Relaxed structures from a DFT study of these cases:
- an N dangling bond (backed by two Si) with added H near the interface of SiO2 on Si3N4
- an N dangling bond (backed by two Si) near the interface of SiO2 on Si3N4

They can include metastable forms and reference structures, such as a clean host or a free molecule. Learned potentials proposed many of the starting structures, and made any amorphous part.

A periodic cell (H10N81O75Si97, charge +2, net moment 1 μB), relaxed in HSE06:
263
Lattice="11.3 0 0 0 11.3 0 0.0291 0.0511 25.4063" pbc="T T T"
O 6.317 10.14 0.136
Si 6.884 8.622 0.224
N 1.813 6.476 0.345
Si 3.219 9.732 0.29
O 10.511 10.583 0.319
O 9.006 5.89 0.378
N 10.732 7.87 0.445
Si 9.66 2.241 0.677
O 5.002 5.938 0.801
N 4.207 8.374 0.802
N 1.688 9.265 0.88
O 11.085 2.962 0.98
Si 1.159 2.036 1.066
Si 6.118 4.8 1.062
N 3.781 11.143 1.086
N 8.305 3.067 1.247
Si 3.485 3.835 1.325
Si 5.509 10.903 1.266
Si 10.031 6.608 1.391
N 6.264 1.03 1.606
O 2.554 2.557 1.703
N 5.095 3.516 1.727
N 6.652 7.969 1.834
N 9.285 0.868 1.857
Si 10.643 11.116 1.863
Si 7.777 1.576 2.04
N 11.229 5.524 2.007
Si 1.552 6.142 1.958
N 0.675 0.895 2.231
N 2.738 4.974 2.348
Si 5.05 8.421 2.342
N 7.119 5.265 2.42
Si 1.319 9.196 2.567
Si 5.527 2.154 2.707
Si 8.039 3.867 2.734
N 5.212 10.052 2.798
Si 7.418 6.9 2.907
N 9.162 7.063 2.929
H 10.288 9.052 2.91
N 10.997 9.775 2.861
Si 3.765 11.021 2.871
N 1.501 7.548 3.084
N 7.097 2.535 3.386
Si 10.995 4.63 3.437
H 3.622 6.918 3.443
N 2.393 10.188 3.512
N 4.316 1.268 3.629
N 9.475 3.899 3.699
N 4.45 7.452 3.658
H 9.716 1.456 3.801
Si 0.707 1.713 3.829
N 0.884 3.446 3.765
Si 2.4 4.249 3.849
N 10.456 1.35 4.48
Si 9.698 6.736 4.551
N 6.874 7.216 4.601
N 2.443 5.678 4.741
N 11.184 5.992 4.66
Si 1.361 6.921 4.713
N 1.958 1.155 4.908
N 3.442 3.527 5.015
Si 3.535 1.855 5.096
Si 5.26 7.095 5.097
Si 1.888 10.729 5.079
H 7.403 2.362 5.183
N 8.557 5.505 5.324
Si 9.043 3.86 5.381
N 0.332 10.408 5.671
Si 10.288 0.31 5.77
N 8.037 2.635 5.945
N 9.271 7.784 5.861
Si 3.285 4.974 5.983
Si 7.819 6.851 5.998
N 4.851 5.686 6.08
N 1.836 7.7 6.213
N 3.078 10.141 6.226
H 10.886 4.914 6.263
N 8.921 10.681 6.266
N 5.05 8.201 6.537
H 5.533 10.532 6.492
N 10.169 4.272 6.601
N 4.204 1.504 6.669
Si 3.288 8.534 6.776
Si 9.333 9.106 6.899
Si 4.271 11.118 7.001
N 10.736 0.862 7.297
N 2.269 5.173 7.379
N 7.001 6.55 7.449
Si 0.368 10.657 7.373
Si 7.45 2.465 7.55
Si 5.794 5.252 7.488
N 6.054 3.534 7.638
Si 1.826 6.791 7.744
N 7.717 9.157 7.739
Si 7.989 10.905 7.75
N 6.782 0.853 7.91
N 10.775 9.298 7.94
Si 6.411 8.116 7.972
N 1.636 0.232 8.136
Si 4.658 2.532 8.083
N 0.545 3.19 8.222
Si 10.219 3.812 8.263
N 3.213 7.676 8.285
Si 0.521 1.511 8.403
N 8.908 2.722 8.499
Si 1.935 4.071 8.64
N 4.205 10.842 8.714
N 3.241 3.082 8.858
N 4.904 5.533 8.886
N 0.605 6.975 8.941
N 8.886 11.168 9.179
Si 5.656 0.368 9.251
Si 0.257 8.634 9.3
Si 2.582 10.992 9.448
N 10.188 4.921 9.547
Si 4.301 7.01 9.474
N 5.625 8.139 9.5
Si 9.403 1.466 9.597
N 5.081 1.864 9.694
H 5.228 4.954 9.652
N 1.71 9.552 9.852
N 11.091 1.305 9.961
H 9.333 4.932 10.084
N 1.673 4.828 10.163
Si 0.229 5.771 10.206
N 6.476 10.635 10.282
Si 3.553 2.313 10.42
N 2.398 1.019 10.656
Si 8.062 11.16 10.68
H 8.822 7.14 10.896
N 10.905 8.733 10.867
Si 5.856 9.155 10.889
N 8.44 1.553 10.987
N 3.826 6.505 11.036
Si 0.645 0.883 11.383
Si 2.893 5.029 11.366
Si 1.17 9.236 11.471
N 3.658 3.496 11.699
Si 9.955 7.6 11.723
N 11.132 6.294 11.823
O 7.045 8.752 11.94
N 4.453 9.186 11.916
N 8.716 10.723 12.229
Si 3.742 7.651 12.335
N 0.972 10.706 12.256
N 2.018 8.025 12.381
Si 9.092 1.153 12.505
N 10.784 1.602 12.589
O 2.178 5.43 12.77
O 5.579 4.768 12.924
Si 1.118 6.648 12.939
Si 7.415 9.963 13.014
N 6.077 11.08 13.013
Si 4.523 3.553 13.261
N 9.653 8.137 13.322
Si 4.601 10.261 13.33
O 3.264 11.154 13.509
O 5.42 2.263 13.564
O 8.041 1.618 13.665
N 4.628 7.068 13.751
Si 1.704 10.761 13.799
Si 5.986 5.978 13.927
O 7.42 6.781 13.915
Si 6.501 1.158 13.953
Si 0.107 1.89 14.145
O 1.178 3.085 14.191
O 0.812 6.909 14.51
Si 8.408 7.962 14.523
O 0.909 0.568 14.617
O 3.583 3.739 14.6
N 7.574 9.461 14.642
O 1.571 9.432 14.659
N 4.854 9.554 14.894
O 10.235 2.159 15.193
O 6.164 5.162 15.321
Si 4.5 7.928 15.254
Si 2.234 3.291 15.424
O 6.378 0.537 15.456
Si 1.518 8.043 15.46
Si 6.283 10.202 15.643
O 3.034 7.629 15.831
O 9.134 7.749 15.934
O 2.418 1.874 16.236
O 5.626 7.406 16.319
O 1.522 4.366 16.452
Si 6.323 5.974 16.711
Si 10.232 1.986 16.798
O 10.509 5.801 16.835
O 0.806 8.27 16.875
O 8.748 1.536 17.168
Si 9.302 6.792 17.227
O 6.157 9.973 17.245
O 0.088 0.973 17.262
O 7.821 6.112 17.309
Si 1.692 0.905 17.377
Si 0.205 4.662 17.401
O 10.565 3.37 17.518
O 1.969 10.585 17.49
O 5.474 5.138 17.755
Si 1.216 9.266 18.103
O 4.689 2.797 18.381
Si 7.973 1.79 18.553
O 7.281 3.253 18.585
O 9.651 7.525 18.642
Si 5.833 10.776 18.628
O 6.838 0.701 18.719
O 2.269 1.586 18.729
Si 5.808 3.912 18.738
O 11.094 9.71 18.743
O 4.38 0.167 18.761
O 0.591 5.073 18.899
Si 3.832 1.648 19.132
O 2.092 8.399 19.185
Si 9.972 8.851 19.536
O 9.046 1.506 19.719
O 8.558 9.583 19.776
O 6.031 9.836 19.937
O 5.744 4.618 20.182
O 3.843 6.567 20.213
Si 0.738 4.964 20.498
Si 2.505 7.466 20.464
O 3.923 2.107 20.678
O 1.831 3.801 20.748
O 1.317 6.434 20.916
Si 7.368 9.845 20.854
O 10.596 8.743 21.047
Si 4.84 5.608 21.077
Si 8.959 0.989 21.245
O 10.654 4.545 21.298
Si 3.138 3.239 21.511
O 7.661 11.322 21.504
O 10.229 0.063 21.62
O 2.871 8.451 21.714
O 8.959 2.401 22.049
O 3.99 4.544 21.966
O 5.797 6.519 21.989
O 7.272 8.708 22.012
Si 10.831 9.955 22.12
O 1.106 10.261 22.371
Si 10.041 3.544 22.452
O 2.672 2.461 22.829
Si 6.821 7.395 22.857
Si 2.181 9.206 22.945
O 11.28 2.677 23.008
O 8.102 6.486 23.287
O 10.131 9.448 23.493
Si 1.406 2.935 23.67
O 9.337 4.313 23.708
O 1.448 4.613 23.767
O 1.277 8.147 23.794
O 3.683 6.544 24.006
O 3.213 9.824 24.056
Si 8.34 5.356 24.426
N 6.128 7.776 24.392
Si 2.547 5.499 24.568
H 9.603 1.765 24.728
O 1.496 1.895 24.921
O 6.927 4.766 25.023
Si 4.715 7.165 25.118
Si 9.969 9.263 25.071
O 3.366 4.243 25.192
Si 1.087 7.989 25.376
O 8.461 8.883 25.387
